Relaxed crystal structures

GaS (C2/m), relaxed in r2SCAN+rVV10:
{"group": "C2/m", "cell": {"a": 14.105, "b": 3.564, "c": 7.846, "beta": 115.3}, "sites": [["Ga", "4i", 0.091, 0, 0.0866], ["Ga", "4i", 0.4784, 0, 0.3329], ["S", "4i", 0.6405, 0, 0.2958], ["S", "4i", 0.8663, 0, 0.1718]]}

GaS (C2/m), relaxed in r2SCAN+rVV10:
{"group": "C2/m", "cell": {"a": 9.868, "b": 3.603, "c": 5.853, "beta": 119.53}, "sites": [["Ga", "4i", 0.1365, 0, 0.0587], ["S", "4i", 0.7975, 0, 0.283]]}

GaSe (C2/m), relaxed in r2SCAN+rVV10:
{"group": "C2/m", "cell": {"a": 10.004, "b": 3.765, "c": 6.264, "beta": 117.94}, "sites": [["Ga", "4i", 0.1333, 0, 0.0523], ["Se", "4i", 0.796, 0, 0.2826]]}

GaS (C2/m), relaxed in r2SCAN+D4:
{"group": "C2/m", "cell": {"a": 9.963, "b": 3.613, "c": 5.044, "beta": 107.45}, "sites": [["Ga", "4i", 0.8887, 0, 0.0536], ["S", "4i", 0.3327, 0, 0.2949]]}

InGaS2 (Cm), relaxed in r2SCAN+rVV10:
{"group": "Cm", "cell": {"a": 10.64, "b": 3.719, "c": 5.704, "beta": 121.95}, "sites": [["In", "2a", 0.133, 0, 0.06], ["Ga", "2a", 0.8513, 0, 0.8855], ["S", "2a", 0.8198, 0, 0.2636], ["S", "2a", 0.2042, 0, 0.6561]]}

InGaS2 (C2/c), relaxed in r2SCAN+rVV10:
{"group": "C2/c", "cell": {"a": 9.954, "b": 8.036, "c": 5.976, "beta": 127.41}, "sites": [["In", "4e", 0, 0.4372, 0.25], ["Ga", "4e", 0, 0.9875, 0.25], ["S", "8f", 0.1539, 0.154, 0.1667]]}

InGaS2 (P-1), relaxed in r2SCAN:
{"group": "P-1", "cell": {"a": 5.686, "b": 7.551, "c": 4.984, "alpha": 89.98, "beta": 108.2, "gamma": 70.66}, "sites": [["In", "2i", 0.8047, 0.3032, 0.0461], ["Ga", "2i", 0.2518, 0.19, 0.9392], ["S", "2i", 0.6674, 0.0777, 0.3017], ["S", "2i", 0.3294, 0.4115, 0.6869]]}

InGaS2 (C2/m), relaxed in r2SCAN:
{"group": "C2/m", "cell": {"a": 11.199, "b": 3.666, "c": 10.809, "beta": 118.14}, "sites": [["In", "2a", 0, 0, 0], ["In", "2d", 0, 0.5, 0.5], ["Ga", "4i", 0.5785, 0, 0.3031], ["S", "4i", 0.3954, 0, 0.0842], ["S", "4i", 0.2044, 0, 0.2957]]}

InGaS2 (P-1), relaxed in r2SCAN+rVV10:
{"group": "P-1", "cell": {"a": 5.679, "b": 7.587, "c": 4.717, "alpha": 89.9, "beta": 108.54, "gamma": 71.3}, "sites": [["In", "2i", 0.2308, 0.9349, 0.951], ["Ga", "2i", 0.2198, 0.448, 0.9498], ["S", "2i", 0.6945, 0.8126, 0.329], ["S", "2i", 0.6569, 0.3498, 0.3159]]}
